Relaxed structures from a DFT study of an interstitial O2 molecule in amorphous In-Ga-Zn oxide (In:Ga:Zn = 4:2:3)

They can include metastable forms and reference structures, such as a clean host or a free molecule. Learned potentials proposed many of the starting structures, and made any amorphous part.

A periodic cell (Ga16In32O98Zn24, net moment 2 μB), relaxed in r2SCAN:
170
Lattice="12.9333 0 0 0 12.9333 0 0 0 12.9333" pbc="T T T"
In 5.134 7.794 0.025
O 10.525 9.845 0.025
Zn 3.586 1.988 0.089
Zn 2.854 4.817 0.241
O 2.007 0.781 0.494
Zn 9.878 1.26 0.536
Ga 11.306 8.244 0.495
O 5.145 0.918 0.673
O 0.173 8.686 0.664
Zn 8.772 10.644 0.658
Ga 6.852 1.56 0.816
O 1.323 5.835 0.759
In 11.605 11.54 0.992
O 6.937 3.339 1.072
O 8.818 5.707 1.3
O 9.643 12.362 1.25
Zn 5.402 4.456 1.417
Zn 1.798 7.61 1.402
O 6.521 8.337 1.435
In 3.437 10.302 1.431
O 0.174 2.632 1.534
O 3.668 3.499 1.491
O 3.639 8.199 1.641
O 11.703 5.021 1.767
O 9.806 2.609 1.996
O 10.562 7.793 2.105
Zn 1.063 0.932 2.203
Ga 11.543 3.194 2.201
Zn 7.497 6.918 2.263
Zn 5.204 12.873 2.296
Ga 10.313 6.037 2.399
O 5.193 10.93 2.402
O 12.526 12.724 2.404
O 7.165 0.716 2.48
Zn 0.545 5.423 2.519
O 8.194 10.507 2.475
In 8.158 3.967 2.632
O 6.509 5.373 2.82
Zn 0.155 9.154 2.846
Ga 6.596 9.559 2.79
O 11.324 10.305 2.771
O 1.914 10.23 2.871
Ga 8.389 12.34 2.927
O 0.886 7.277 3.178
In 3.124 3.414 3.502
O 1.919 1.697 3.74
Zn 4.045 8.025 3.695
O 7.937 8.152 3.723
In 9.796 9.101 3.678
O 9.611 5.263 3.912
O 3.751 6.06 3.948
O 11.644 2.824 3.992
O 1.336 4.441 3.981
O 9.817 12.857 4.002
O 5.08 3.31 4.059
O 4.757 0.321 4.157
In 12.005 11.831 4.212
Zn 6.222 1.717 4.318
O 7.987 2.83 4.421
O 5.582 9.216 4.373
In 9.89 1.941 4.472
O 7.402 11.933 4.635
Zn 0.457 2.745 4.675
In 5.498 5.203 4.674
O 12.795 9.794 4.778
In 1.892 6.388 4.94
O 10.85 7.6 4.909
In 1.885 10.244 5.015
In 5.458 11.334 4.98
In 2.837 0.485 5.232
O 0.978 12.308 5.189
O 2.906 8.358 5.295
Zn 6.958 8.113 5.441
Ga 10.274 5.948 5.529
O 9.473 9.889 5.628
O 3.492 11.406 5.665
O 6.579 6.304 5.917
Ga 12.143 8.508 5.877
In 9.167 11.911 5.876
O 3.232 2.363 6.049
O 11.256 12.384 6.1
O 0.523 7.314 6.246
O 6.237 1.938 6.313
O 11.55 4.93 6.363
O 0.114 2.031 6.512
Zn 7.903 3.008 6.504
O 9.765 2.282 6.553
O 1.971 4.999 6.701
Ga 4.716 2.676 7.101
Zn 1.663 3.06 7.118
O 9.312 6.563 7.054
In 0.104 12.844 7.094
O 7.226 8.869 7.232
O 8.239 0.082 7.343
O 4.739 4.527 7.273
Zn 2.737 8.392 7.262
O 1.57 10.054 7.296
O 5.574 11.478 7.263
In 9.435 8.69 7.395
Zn 6.355 0.319 7.477
In 11.477 3.119 7.496
O 11.535 9.076 7.501
O 2.214 0.231 7.613
In 0.138 5.873 7.649
Zn 6.453 5.582 7.688
In 3.236 11.33 7.841
O 7.565 4.053 8.049
Ga 3.23 5.166 8.149
Ga 5.91 9.822 8.065
Zn 9.422 1.209 8.281
O 4.093 9.438 8.347
O 9.626 11.021 8.319
O 2.312 6.912 8.4
O 4.923 1.367 8.502
O 0.126 4.017 8.637
Ga 9.884 5.777 8.655
O 8.48 11.232 8.732
O 2.676 3.19 8.786
In 0.098 9.795 8.804
O 10.084 3.954 8.933
O 11.519 6.55 8.902
O 12.637 11.834 8.886
O 11.143 1.517 9.149
O 5.823 6.579 9.186
In 2.824 1.18 9.407
O 9.156 8.652 9.51
O 8.116 1.699 9.768
Ga 8.051 3.725 9.831
O 6.27 9.654 9.866
O 8.596 5.954 9.978
In 7.33 7.763 9.966
O 3.085 11.73 9.986
O 3.289 5.352 10.076
O 1.612 9.026 10.237
In 1.397 4.199 10.307
Ga 2.344 7.165 10.279
In 5.811 1.586 10.427
Zn 11.993 7.312 10.541
In 11.928 12.924 10.519
O 6.291 3.632 10.623
O 11.92 9.273 10.589
O 0.985 0.996 10.68
In 10.852 3.046 10.707
In 3.632 9.8 10.696
O 6.667 12.513 10.723
O 9.921 12.159 10.797
In 5.271 5.459 10.875
O 0.789 6.306 10.86
In 9.95 10.021 10.87
Ga 8.4 0.243 10.971
O 3.919 1.244 11.183
O 3.811 7.783 11.269
Ga 6.449 10.772 11.345
O 9.083 3.816 11.488
O 12.507 3.926 11.572
In 2.022 12.403 11.81
O 6.909 6.854 11.868
Zn 0.575 9.721 11.913
O 8.082 10.228 11.913
O 2.229 3.372 12.033
O 11.349 1.446 12.121
In 8.839 5.787 12.122
O 12.801 11.669 12.137
O 10.994 6.789 12.265
O 5.07 10.051 12.324
In 0.509 2.185 12.493
O 8.157 1.109 12.558
Zn 12.672 5.577 12.592
O 2.415 10.5 12.557
O 4.646 5.635 12.912

A periodic cell (Ga16In32O98Zn24, net moment 2 μB), relaxed in HSE06:
170
Lattice="12.9333 0 0 0 12.9333 0 0 0 12.9333" pbc="T T T"
In 5.125 7.78 0.002
O 10.543 9.82 0.025
Zn 3.532 1.985 0.144
Zn 2.853 4.816 0.233
O 1.964 0.793 0.515
Zn 9.88 1.261 0.532
Ga 11.337 8.232 0.517
O 5.162 0.967 0.613
Zn 8.797 10.621 0.639
O 0.19 8.715 0.68
Ga 6.873 1.589 0.796
O 1.323 5.817 0.774
In 11.61 11.524 1
O 6.952 3.356 1.09
O 9.658 12.352 1.215
O 8.823 5.706 1.291
Zn 5.409 4.459 1.415
Zn 1.786 7.602 1.392
O 6.478 8.314 1.44
In 3.41 10.293 1.431
O 0.119 2.607 1.507
O 3.663 3.516 1.505
O 3.623 8.204 1.608
O 11.697 5.01 1.811
O 9.786 2.632 1.97
O 10.579 7.781 2.121
Zn 1.023 0.947 2.219
Ga 11.516 3.189 2.212
Zn 7.489 6.918 2.262
O 5.173 10.943 2.326
Zn 5.245 12.883 2.262
O 7.165 0.686 2.41
Ga 10.304 6.03 2.405
O 8.178 10.503 2.433
O 12.538 12.675 2.417
Zn 0.53 5.439 2.534
In 8.157 3.956 2.663
Ga 6.572 9.586 2.747
O 6.52 5.361 2.833
O 11.307 10.298 2.785
Zn 0.17 9.165 2.86
O 1.933 10.227 2.892
Ga 8.383 12.331 2.884
O 0.896 7.282 3.182
In 3.098 3.42 3.493
Zn 4.031 8.056 3.676
O 7.941 8.157 3.709
In 9.796 9.086 3.683
O 1.912 1.713 3.753
O 9.609 5.274 3.929
O 11.627 2.764 3.982
O 1.34 4.453 3.99
O 3.759 6.096 3.954
O 9.787 12.874 3.968
O 4.759 0.328 4.139
O 5.029 3.336 4.084
In 12.004 11.82 4.217
O 5.574 9.247 4.33
Zn 6.161 1.754 4.395
O 7.965 2.793 4.426
In 9.873 1.928 4.517
O 7.38 11.892 4.571
Zn 0.434 2.766 4.687
In 5.485 5.216 4.664
O 12.805 9.806 4.782
In 1.905 6.414 4.93
O 10.846 7.617 4.942
In 1.888 10.261 5.026
In 5.454 11.346 4.985
In 2.831 0.492 5.231
O 0.976 12.314 5.196
O 2.906 8.385 5.286
Zn 6.934 8.105 5.406
Ga 10.301 5.95 5.546
O 9.483 9.908 5.616
O 3.494 11.429 5.671
In 9.133 11.914 5.805
O 6.56 6.29 5.921
Ga 12.154 8.526 5.888
O 3.237 2.318 6.115
O 11.234 12.425 6.064
O 0.547 7.34 6.238
O 11.624 4.956 6.325
O 6.197 1.975 6.386
O 0.128 2.05 6.524
O 9.809 2.389 6.549
Zn 7.905 2.94 6.588
O 2.032 5.028 6.688
Zn 1.68 3.093 7.137
O 9.353 6.555 7.088
In 0.077 12.857 7.079
O 8.27 0.217 7.166
Ga 4.673 2.654 7.218
O 7.223 8.88 7.175
O 5.606 11.476 7.245
O 4.767 4.502 7.348
Zn 2.736 8.402 7.254
O 1.565 10.051 7.303
In 9.433 8.689 7.356
Zn 6.39 0.317 7.498
In 11.524 3.173 7.495
O 11.523 9.129 7.486
O 2.174 0.192 7.621
In 0.185 5.898 7.629
Zn 6.502 5.547 7.687
In 3.229 11.317 7.838
Ga 5.916 9.806 8.041
Ga 3.259 5.198 8.147
Zn 9.504 1.183 8.212
O 7.613 4.027 8.158
O 4.106 9.44 8.316
O 9.435 11.177 8.331
O 2.341 6.918 8.404
O 4.911 1.298 8.577
O 0.227 4.045 8.595
Ga 9.961 5.814 8.708
O 2.717 3.147 8.807
In 0.086 9.811 8.801
O 8.329 11.275 8.767
O 10.22 4.018 8.927
O 11.607 6.611 8.872
O 12.598 11.84 8.863
O 11.179 1.524 9.132
O 5.953 6.505 9.24
In 2.736 1.147 9.384
O 9.114 8.828 9.427
O 8.183 1.597 9.718
O 6.284 9.628 9.839
Ga 7.916 3.481 9.887
In 7.389 7.781 10.003
O 3.062 11.685 9.958
O 3.323 5.344 10.064
O 8.849 6.228 10.1
O 1.598 9.019 10.237
In 1.425 4.2 10.303
Ga 2.351 7.167 10.277
In 11.921 12.921 10.515
In 5.636 1.418 10.557
Zn 12.03 7.302 10.559
O 11.93 9.271 10.585
O 0.948 0.978 10.686
In 10.829 3.045 10.68
O 6.181 3.45 10.683
In 3.601 9.798 10.707
O 9.919 12.136 10.782
O 6.655 12.49 10.792
In 5.298 5.401 10.875
O 0.831 6.28 10.87
In 9.98 10.012 10.879
Ga 8.404 0.222 10.981
O 3.733 1.093 11.224
O 3.798 7.79 11.265
Ga 6.459 10.713 11.334
O 9.013 3.823 11.393
O 12.5 3.91 11.535
In 2.063 12.444 11.813
O 6.902 6.82 11.872
Zn 0.571 9.757 11.915
O 8.095 10.193 11.898
O 2.215 3.366 12.033
O 11.319 1.464 12.086
In 8.834 5.773 12.129
O 12.786 11.682 12.147
O 11.07 6.779 12.299
O 5.07 10.012 12.288
O 8.169 1.143 12.528
In 0.48 2.183 12.476
Zn 12.694 5.547 12.583
O 2.426 10.546 12.558
O 4.65 5.616 12.887

A periodic cell (Ga16In32O98Zn24, charge -1, net moment 1 μB), relaxed in r2SCAN:
170
Lattice="12.9333 0 0 0 12.9333 0 0 0 12.9333" pbc="T T T"
In 5.13 7.777 0.036
Zn 3.59 1.985 0.113
Zn 2.849 4.819 0.254
O 2.005 0.789 0.503
Zn 9.874 1.241 0.504
Ga 11.287 8.268 0.453
O 0.165 8.681 0.627
Zn 8.812 10.669 0.627
O 5.145 0.903 0.688
Ga 6.872 1.509 0.813
O 1.313 5.838 0.753
In 11.626 11.535 0.976
O 6.93 3.289 1.095
O 8.81 5.683 1.291
O 9.674 12.361 1.265
Zn 5.406 4.419 1.43
Zn 1.782 7.623 1.383
In 3.46 10.292 1.414
O 0.171 2.64 1.538
O 3.652 3.497 1.504
O 6.507 8.308 1.455
O 3.629 8.185 1.637
O 11.693 5.018 1.787
O 9.803 2.6 1.955
O 10.509 7.793 2.043
Zn 1.054 0.938 2.21
Ga 11.527 3.183 2.198
Zn 7.498 6.894 2.272
Zn 5.221 12.853 2.307
Ga 10.3 6.039 2.396
O 8.217 10.472 2.44
O 5.201 10.913 2.429
O 12.537 12.707 2.411
O 7.181 0.653 2.475
Zn 0.531 5.433 2.516
In 8.172 3.933 2.636
O 11.352 10.28 2.739
O 6.518 5.344 2.824
Zn 0.164 9.163 2.845
Ga 6.617 9.536 2.808
O 1.933 10.217 2.866
Ga 8.399 12.287 2.963
O 0.887 7.287 3.167
In 3.112 3.434 3.522
In 9.801 9.085 3.64
O 1.916 1.709 3.742
Zn 4.045 8.022 3.69
O 7.933 8.138 3.73
O 9.59 5.268 3.911
O 11.628 2.773 3.981
O 5.075 3.318 4.043
O 1.316 4.455 3.989
O 3.744 6.051 3.959
O 9.822 12.793 4.042
O 4.775 0.328 4.165
In 11.985 11.822 4.218
Zn 6.213 1.732 4.328
O 7.996 2.773 4.411
O 5.582 9.19 4.381
In 9.895 1.872 4.519
O 7.426 11.817 4.643
Zn 0.44 2.752 4.674
In 5.502 5.202 4.678
O 10.896 7.567 4.828
O 12.791 9.806 4.784
In 1.878 6.411 4.944
In 1.882 10.25 5.016
In 5.461 11.322 4.975
In 2.843 0.496 5.229
O 0.981 12.318 5.18
O 2.908 8.362 5.291
Ga 10.265 5.969 5.526
Zn 6.965 8.109 5.465
O 9.55 9.845 5.584
O 3.496 11.412 5.645
O 6.591 6.293 5.922
Ga 12.102 8.517 5.867
O 3.227 2.386 6.039
In 9.175 11.824 5.976
O 11.267 12.388 6.123
O 0.508 7.341 6.246
O 6.208 1.962 6.315
O 11.552 4.95 6.351
O 0.121 2.05 6.515
Zn 7.916 2.937 6.535
O 9.802 2.33 6.556
O 1.967 5.029 6.707
Ga 4.697 2.687 7.122
Zn 1.664 3.088 7.118
O 9.332 6.622 7.051
In 0.12 12.86 7.087
O 8.262 0.209 7.226
O 4.731 4.541 7.266
Zn 2.817 8.432 7.262
O 7.216 8.86 7.258
O 1.605 10.07 7.291
O 5.565 11.534 7.26
Zn 6.394 0.345 7.49
In 11.483 3.147 7.504
In 9.412 8.792 7.46
O 11.537 9.086 7.506
O 2.237 0.246 7.6
In 0.121 5.897 7.64
Zn 6.461 5.565 7.689
In 3.272 11.354 7.833
O 7.56 4.031 8.047
Ga 3.238 5.208 8.142
Ga 6.011 9.934 8.116
Zn 9.464 1.157 8.289
O 4.154 9.485 8.333
O 2.364 6.953 8.389
O 9.336 10.899 8.357
O 4.925 1.38 8.517
O 0.145 4.037 8.625
Ga 9.862 5.807 8.654
O 2.688 3.193 8.78
In 0.118 9.815 8.779
O 10.092 3.979 8.94
O 11.514 6.542 8.911
O 8.125 11.187 8.853
O 12.69 11.859 8.889
O 11.16 1.534 9.15
O 5.802 6.552 9.186
In 2.827 1.187 9.409
O 9.176 8.527 9.585
O 8.098 1.679 9.751
Ga 8.053 3.724 9.828
O 6.188 9.621 9.94
O 8.547 5.898 9.968
In 7.298 7.744 9.966
O 3.109 11.743 9.988
O 3.279 5.361 10.074
O 1.632 9.044 10.225
In 1.403 4.21 10.301
Ga 2.346 7.186 10.273
In 5.801 1.591 10.447
In 11.947 0.002 10.515
Zn 11.973 7.358 10.523
O 11.921 9.312 10.548
O 6.292 3.629 10.634
O 0.999 1.012 10.68
In 10.853 3.052 10.709
In 3.668 9.801 10.677
In 9.922 10.091 10.746
O 0.784 6.332 10.837
O 9.948 12.205 10.811
O 6.592 12.527 10.781
Ga 8.365 0.19 10.919
In 5.261 5.444 10.884
O 3.903 1.256 11.2
O 3.812 7.785 11.278
Ga 6.432 10.778 11.389
O 9.081 3.799 11.497
O 12.513 3.939 11.562
In 2.046 12.416 11.81
O 6.898 6.842 11.874
Zn 0.578 9.739 11.889
O 8.094 10.286 11.889
O 2.229 3.387 12.032
O 11.371 1.46 12.12
In 8.838 5.78 12.114
O 12.828 11.688 12.13
O 10.993 6.788 12.243
O 5.058 10.05 12.38
O 8.155 1.065 12.531
In 0.515 2.199 12.496
Zn 12.678 5.606 12.559
O 2.42 10.507 12.552
O 4.647 5.615 12.924
O 10.539 9.87 12.886

A periodic cell (Ga16In32O98Zn24, charge -1, net moment 1 μB), relaxed in HSE06:
170
Lattice="12.9333 0 0 0 12.9333 0 0 0 12.9333" pbc="T T T"
In 5.126 7.788 0.013
Zn 3.595 1.96 0.096
Zn 2.856 4.813 0.23
O 1.998 0.784 0.481
Zn 9.875 1.239 0.497
Ga 11.278 8.26 0.47
O 0.153 8.675 0.641
Zn 8.816 10.697 0.632
O 5.144 0.897 0.709
Ga 6.868 1.49 0.815
O 1.317 5.824 0.759
In 11.624 11.509 1.001
O 6.936 3.267 1.098
O 8.814 5.678 1.284
O 9.706 12.363 1.273
Zn 5.423 4.419 1.383
Zn 1.777 7.608 1.382
In 3.43 10.279 1.429
O 0.139 2.596 1.519
O 3.666 3.5 1.484
O 6.476 8.294 1.457
O 3.62 8.189 1.614
O 11.699 5.011 1.822
O 9.805 2.62 1.93
O 10.499 7.783 2.052
Zn 1.049 0.925 2.196
Ga 11.522 3.18 2.202
Zn 7.495 6.894 2.266
Zn 5.235 12.83 2.318
Ga 10.296 6.03 2.396
O 8.194 10.485 2.433
O 5.183 10.898 2.369
O 12.589 12.629 2.427
O 7.182 0.64 2.474
Zn 0.537 5.439 2.529
In 8.179 3.922 2.622
O 6.526 5.326 2.803
Ga 6.596 9.548 2.782
O 11.345 10.261 2.769
Zn 0.176 9.156 2.875
O 1.953 10.194 2.908
Ga 8.388 12.282 2.989
O 0.904 7.28 3.18
In 3.103 3.411 3.477
O 1.927 1.695 3.733
Zn 4.022 8.056 3.695
O 7.925 8.149 3.718
In 9.793 9.074 3.652
O 9.584 5.279 3.914
O 11.629 2.736 3.971
O 1.343 4.442 3.984
O 3.743 6.093 3.959
O 9.814 12.805 4.048
O 5.034 3.328 4.074
O 4.782 0.306 4.178
In 12.004 11.802 4.233
Zn 6.2 1.747 4.334
O 8.008 2.772 4.392
O 5.574 9.225 4.363
In 9.895 1.87 4.536
In 5.489 5.219 4.628
Zn 0.442 2.741 4.669
O 7.424 11.805 4.654
O 10.897 7.575 4.835
O 12.812 9.807 4.806
In 1.894 6.41 4.956
In 5.469 11.324 5.018
In 1.894 10.252 5.051
In 2.851 0.485 5.225
O 0.998 12.318 5.206
O 2.905 8.37 5.322
Zn 6.945 8.113 5.449
Ga 10.263 5.979 5.526
O 9.563 9.856 5.583
O 3.501 11.419 5.678
O 6.53 6.301 5.905
Ga 12.109 8.513 5.873
In 9.189 11.829 5.967
O 3.22 2.341 6.07
O 11.285 12.388 6.108
O 0.499 7.317 6.232
O 6.215 1.974 6.314
O 11.536 4.95 6.356
O 0.12 2.056 6.521
Zn 7.924 2.941 6.532
O 9.816 2.35 6.554
O 1.967 5.026 6.712
O 9.338 6.639 7.05
Ga 4.698 2.673 7.118
Zn 1.671 3.076 7.134
In 0.124 12.871 7.092
O 8.281 0.234 7.184
O 7.219 8.887 7.223
O 4.719 4.515 7.312
Zn 2.828 8.448 7.295
O 1.607 10.075 7.322
O 5.577 11.53 7.264
Zn 6.412 0.341 7.476
In 11.487 3.153 7.51
In 9.411 8.808 7.454
O 11.541 9.083 7.506
In 0.112 5.888 7.623
O 2.223 0.24 7.656
Zn 6.44 5.559 7.674
In 3.258 11.366 7.865
O 7.59 4.059 8.036
Ga 6.017 9.931 8.117
Ga 3.225 5.194 8.153
Zn 9.462 1.167 8.285
O 9.33 10.926 8.326
O 2.374 6.949 8.393
O 4.154 9.522 8.372
O 4.933 1.374 8.507
O 0.139 4.051 8.623
Ga 9.873 5.811 8.642
O 2.657 3.186 8.81
In 0.098 9.833 8.783
O 8.15 11.19 8.836
O 10.103 3.986 8.941
O 11.524 6.542 8.899
O 12.668 11.869 8.884
O 11.16 1.546 9.152
O 5.835 6.553 9.194
In 2.834 1.193 9.443
O 9.172 8.563 9.573
O 8.101 1.681 9.754
Ga 8.068 3.743 9.815
O 6.249 9.606 9.918
O 8.585 5.921 9.976
In 7.322 7.738 9.977
O 3.086 11.751 10.031
O 3.28 5.361 10.077
O 1.611 9.047 10.229
In 1.391 4.219 10.299
Ga 2.342 7.186 10.267
In 5.831 1.612 10.406
In 11.932 0.008 10.51
Zn 11.961 7.355 10.518
O 11.905 9.313 10.544
O 6.312 3.647 10.613
O 0.993 0.995 10.696
In 10.852 3.054 10.704
In 3.63 9.811 10.702
O 0.786 6.331 10.837
In 9.917 10.092 10.766
O 9.945 12.201 10.788
O 6.594 12.533 10.762
Ga 8.361 0.183 10.921
In 5.268 5.442 10.861
O 3.957 1.329 11.176
O 3.79 7.797 11.278
Ga 6.436 10.776 11.353
O 9.089 3.811 11.481
O 12.505 3.936 11.553
In 1.976 12.386 11.824
O 6.917 6.844 11.872
Zn 0.552 9.72 11.894
O 8.097 10.331 11.892
O 2.201 3.391 12.022
O 11.367 1.465 12.098
In 8.838 5.774 12.113
O 12.8 11.676 12.139
O 10.999 6.789 12.252
O 5.061 10.037 12.324
O 8.152 1.042 12.537
In 0.508 2.201 12.482
Zn 12.692 5.604 12.548
O 2.407 10.505 12.577
O 4.657 5.62 12.89
O 10.535 9.861 12.898

A periodic cell (Ga16In32O98Zn24, charge -2), relaxed in r2SCAN:
170
Lattice="12.9333 0 0 0 12.9333 0 0 0 12.9333" pbc="T T T"
In 5.154 7.733 0.033
Zn 3.611 1.963 0.146
Zn 2.868 4.803 0.251
Zn 9.902 1.184 0.535
Ga 11.303 8.241 0.472
O 2.03 0.768 0.559
O 0.188 8.637 0.645
O 5.139 0.865 0.731
Zn 8.85 10.638 0.659
O 1.328 5.801 0.774
Ga 6.865 1.471 0.881
In 11.634 11.503 1.008
O 6.917 3.255 1.115
O 8.822 5.643 1.303
O 9.683 12.325 1.345
Zn 1.787 7.586 1.408
O 3.637 3.482 1.52
Zn 5.397 4.383 1.467
O 6.519 8.266 1.462
In 3.452 10.232 1.475
O 0.238 2.652 1.57
O 3.642 8.129 1.66
O 11.707 4.994 1.792
O 9.83 2.578 1.958
O 10.523 7.751 2.06
Zn 1.038 0.908 2.25
Ga 11.559 3.155 2.188
Zn 7.501 6.842 2.272
Zn 5.215 12.795 2.337
Ga 10.31 5.998 2.421
O 7.163 0.557 2.5
Zn 0.542 5.39 2.538
O 8.228 10.417 2.468
O 5.202 10.852 2.46
O 12.527 12.675 2.463
In 8.169 3.901 2.645
O 6.506 5.313 2.844
Ga 6.637 9.474 2.832
O 11.371 10.236 2.766
Zn 0.159 9.118 2.892
O 1.928 10.172 2.91
Ga 8.415 12.232 3.008
O 0.898 7.247 3.195
In 3.084 3.397 3.533
Zn 4.06 7.959 3.726
O 7.942 8.074 3.737
In 9.814 9.032 3.66
O 1.909 1.67 3.783
O 9.605 5.215 3.929
O 11.665 2.713 3.953
O 5.047 3.256 4.017
O 1.309 4.429 4.032
O 3.757 6.005 4.026
O 9.822 12.758 4.1
O 4.758 0.27 4.189
Zn 6.206 1.69 4.348
O 7.953 2.681 4.332
In 11.946 11.78 4.276
O 5.593 9.12 4.398
In 9.878 1.878 4.455
Zn 0.43 2.713 4.727
In 5.513 5.101 4.716
O 7.419 11.76 4.681
O 10.916 7.497 4.841
O 12.784 9.758 4.829
In 1.876 6.381 4.985
In 5.453 11.263 4.982
In 1.868 10.216 5.061
O 0.973 12.273 5.222
In 2.839 0.457 5.268
O 2.912 8.332 5.319
Zn 6.974 7.98 5.459
Ga 10.269 5.906 5.562
O 9.596 9.824 5.563
O 3.5 11.363 5.685
O 6.669 6.153 5.928
Ga 12.078 8.47 5.91
In 9.127 11.816 6.045
O 3.212 2.345 6.084
O 11.258 12.309 6.208
O 6.152 1.92 6.319
O 0.511 7.314 6.297
O 9.88 2.417 6.421
O 11.573 4.902 6.385
O 0.132 1.992 6.556
Zn 7.99 2.586 6.749
O 1.982 4.997 6.753
O 8.259 0.481 7.126
O 9.361 6.593 7.085
In 0.117 12.814 7.136
Ga 4.681 2.638 7.172
Zn 1.656 3.05 7.174
O 4.748 4.497 7.277
Zn 2.835 8.409 7.287
O 7.158 8.688 7.254
O 1.617 10.035 7.334
O 5.601 11.474 7.274
Zn 6.394 0.286 7.486
In 11.451 3.056 7.535
In 9.378 8.84 7.478
O 11.525 9.067 7.545
O 2.248 0.196 7.638
Zn 6.541 5.432 7.702
In 0.121 5.824 7.653
In 3.29 11.314 7.87
O 8.59 10.847 7.958
O 7.549 3.858 8.134
Ga 6.036 9.854 8.092
Ga 3.281 5.198 8.16
O 2.429 6.932 8.413
O 4.176 9.452 8.381
Zn 9.513 0.661 8.528
O 4.945 1.315 8.563
O 0.162 3.95 8.638
Ga 9.905 5.768 8.674
O 2.729 3.137 8.809
In 0.117 9.783 8.809
O 10.123 3.935 8.98
O 11.56 6.489 8.951
O 9.294 11.546 9.05
O 12.72 11.83 8.959
O 11.158 1.435 9.214
O 5.863 6.448 9.189
In 2.85 1.14 9.445
O 9.217 8.539 9.585
O 8.148 1.565 9.854
Ga 8.085 3.577 9.884
In 7.352 7.685 9.938
O 6.323 9.586 9.893
O 8.614 5.894 9.997
O 3.128 11.704 10.019
O 3.313 5.318 10.091
In 1.431 4.175 10.306
Ga 2.37 7.149 10.29
O 1.641 9.009 10.258
In 5.84 1.488 10.493
Zn 11.978 7.356 10.542
O 11.933 9.306 10.585
In 12.007 12.898 10.614
O 1.041 0.981 10.731
In 10.89 3.006 10.738
O 6.317 3.528 10.709
In 3.664 9.766 10.708
In 9.927 10.145 10.72
O 0.81 6.299 10.846
O 6.659 12.439 10.794
In 5.312 5.369 10.896
Ga 8.42 0.105 11.055
O 3.925 1.167 11.247
O 3.83 7.748 11.288
O 10.069 12.237 11.256
Ga 6.476 10.69 11.377
O 9.111 3.755 11.526
O 12.554 3.918 11.57
O 6.919 6.801 11.87
Zn 0.595 9.717 11.921
O 8.131 10.254 11.923
In 2.116 12.399 11.869
O 2.28 3.356 12.033
In 8.864 5.747 12.122
O 11.436 1.483 12.203
O 12.903 11.66 12.204
O 11.018 6.759 12.26
O 5.098 9.974 12.351
In 0.565 2.193 12.532
O 8.15 1.034 12.616
Zn 12.7 5.588 12.563
O 2.468 10.474 12.592
O 4.671 5.575 12.929
O 10.57 9.844 12.918
